Relaxed crystal structures

La2Zn2O5 (Pnma), relaxed in r2SCAN:
{"group": "Pnma", "cell": {"a": 5.545, "b": 15.868, "c": 5.682}, "sites": [["La", "8d", 0.0288, 0.1133, 0.4882], ["Zn", "4a", 0, 0, 0], ["Zn", "4c", 0.0439, 0.25, 0.9487], ["O", "4c", 0.399, 0.25, 0.8775], ["O", "8d", 0.0353, 0.6415, 0.9189], ["O", "8d", 0.2143, 0.5174, 0.2878]]}

LaInO (P4/nmm), relaxed in r2SCAN:
{"group": "P4/nmm", "origin": 2, "cell": {"a": 4.089, "c": 8.576}, "sites": [["La", "2c", 0.25, 0.25, 0.1398], ["In", "2c", 0.25, 0.25, 0.5757], ["O", "2a", 0.75, 0.25, 0]]}

La3BiO6 (Cmcm), relaxed in r2SCAN:
{"group": "Cmcm", "cell": {"a": 11.579, "b": 10.339, "c": 5.922}, "sites": [["La", "4c", 0, 0.1332, 0.25], ["La", "8g", 0.2256, 0.8605, 0.25], ["Bi", "4c", 0, 0.6201, 0.25], ["O", "8e", 0.127, 0, 0], ["O", "16h", 0.1211, 0.2906, 0.5137]]}
